Relaxed crystal structures

Ga2SiSe (I-42d), relaxed in r2SCAN:
{"group": "I-42d", "cell": {"a": 5.679, "c": 11.481}, "sites": [["Ga", "8d", 0.2233, 0.25, 0.125], ["Si", "4a", 0, 0, 0], ["Se", "4b", 0, 0, 0.5]]}
